Relaxed surfaces of BeSnLi2Te4 (I-42m)

Miller indices refer to the conventional cell with roughly a = 6.1 Å, c = 12.6 Å. A slab's termination, or an adsorbate's site, needn't be the most stable one. Unless it was free, the lattice is the bulk crystal's, which may come from another functional.

A (114) slab (4 Be, 8 Li, 4 Sn and 16 Te atoms), relaxed in r2SCAN+rVV10 with the first 12 atoms held:
32
Lattice="8.4364 0 0 4.2182 10.6382 0 0 0 24.5586" pbc="T T F"
Te 8.436 0.034 10.828
Sn 4.218 7.896 10.994
Be 8.436 7.896 10.994
Te 8.436 10.365 11.064
Li 2.109 0.904 12.279
Li 6.327 0.904 12.279
Te 2.303 3.601 12.328
Te 6.134 3.601 12.328
Te 8.436 7.327 13.398
Be 4.218 4.551 13.564
Sn 8.436 4.551 13.564
Te 4.218 7.019 13.634
Te 11.097 10.063 7.027
Te 2.201 0.496 7.066
Li 5.188 8.776 7.735
Te 8.04 3.038 8.042
Te 5.246 3.116 7.986
Sn 4.654 0.382 8.395
Be 8.471 0.661 8.42
Te 6.497 7.148 9.579
Te 10.344 7.038 9.672
Li 9.921 4.38 9.86
Li 6.488 4.51 9.909
Li 6.288 8.344 14.593
Li 10.583 8.348 14.65
Te 2.009 0.303 15.034
Te 6.367 0.346 15.05
Be 8.412 1.401 15.507
Te 3.988 4.223 15.928
Te 8.648 3.695 16.196
Sn 4.158 1.447 16.665
Li 6.306 4.508 16.921

A (001) slab (2 Be, 4 Li, 2 Sn and 8 Te atoms), relaxed in r2SCAN+rVV10:
16
Lattice="5.9654 0 0 0 5.9654 0 0 0 27.2413" pbc="T T F"
Li 0 2.983 7.743
Te 4.451 1.212 8.807
Te 1.515 4.754 8.807
Be 0 0 10.36
Sn 2.983 2.983 10.39
Te 1.325 1.371 11.939
Te 4.641 4.595 11.939
Li 2.983 0 13.579
Li 0 2.983 13.662
Te 4.308 1.612 15.302
Te 1.658 4.353 15.302
Sn 0 0 16.852
Be 2.983 2.983 16.881
Te 1.468 1.771 18.434
Te 4.497 4.194 18.434
Li 2.983 0 19.498

A (213) slab (5 Be, 10 Li, 5 Sn and 20 Te atoms), relaxed in r2SCAN+rVV10 with the first 15 atoms held:
40
Lattice="7.7325 0 0 2.3011 13.1391 0 0 0 25.2216" pbc="T T F"
Li 3.866 10.157 10.704
Te 4.125 1.496 11.072
Sn 7.733 12.188 11.272
Te 7.783 3.314 11.68
Li 1.565 1.08 11.839
Te 4.125 5.185 12.103
Be 5.431 3.111 12.407
Te 7.994 7.464 12.502
Li 1.565 5.143 12.974
Te 4.125 9.621 13.342
Sn 5.431 7.174 13.542
Te 7.783 11.44 13.95
Li 9.298 9.205 14.109
Te 1.824 0.171 14.373
Be 5.431 11.237 14.677
Te 2.406 0.632 7.002
Te 6.683 2.523 7.382
Li 5.878 11.515 7.499
Te 2.295 5.453 8.123
Be 0.451 0.831 8.173
Li 4.195 2.019 8.403
Te 6.226 6.747 8.644
Te 2.046 8.139 8.951
Sn 7.595 4.421 9.13
Te 6.451 10.218 9.781
Li 3.988 6.546 9.937
Te 2.514 12.423 10.043
Be 7.614 8.067 10.105
Te 5.631 2.478 14.725
Li 6.951 0.221 15.222
Te 1.79 4.387 15.688
Li 6.893 4.308 16.118
Sn 3.276 1.877 16.253
Be 2.976 6.286 16.252
Te 5.347 6.546 16.278
Te 1.62 8.152 16.775
Sn 2.958 10.629 16.915
Li 6.735 8.638 17.22
Te 5.801 11.127 17.203
Te 8.621 12.229 17.733

A (102) slab (5 Be, 10 Li, 5 Sn and 20 Te atoms), relaxed in r2SCAN+rVV10:
40
Lattice="5.9654 0 0 0 17.6165 0 0 0 23.3423" pbc="T T F"
Te 1.639 4.293 6.88
Te 1.774 12.952 6.961
Te 1.349 8.887 7.128
Te 1.219 17.518 7.383
Li 2.873 6.688 7.462
Li 2.87 15.268 7.459
Be 2.51 10.923 7.692
Sn 2.679 2.106 7.948
Li 0.235 13.233 9.124
Te 4.365 11.173 9.207
Li 0.2 4.569 9.302
Te 4.682 15.581 9.426
Sn 5.931 8.886 9.521
Te 4.38 6.581 9.638
Be 0.057 17.585 9.589
Te 4.786 2.155 9.668
Li 3.05 11.197 11.532
Te 1.399 0.223 11.623
Te 1.683 4.706 11.597
Be 3.007 6.788 11.671
Te 1.683 8.87 11.746
Te 1.399 13.354 11.719
Sn 3.049 15.596 11.671
Li 3.05 2.38 11.811
Te 4.38 6.995 13.704
Te 4.786 11.422 13.674
Sn 5.931 4.69 13.821
Be 0.057 13.608 13.753
Te 4.682 15.612 13.916
Li 0.2 9.008 14.04
Te 4.365 2.403 14.135
Li 0.235 0.343 14.218
Sn 2.679 11.47 15.395
Be 2.51 2.653 15.65
Li 2.873 6.888 15.88
Li 2.87 15.925 15.883
Te 1.219 13.675 15.959
Te 1.349 4.689 16.215
Te 1.774 0.624 16.381
Te 1.639 9.283 16.462
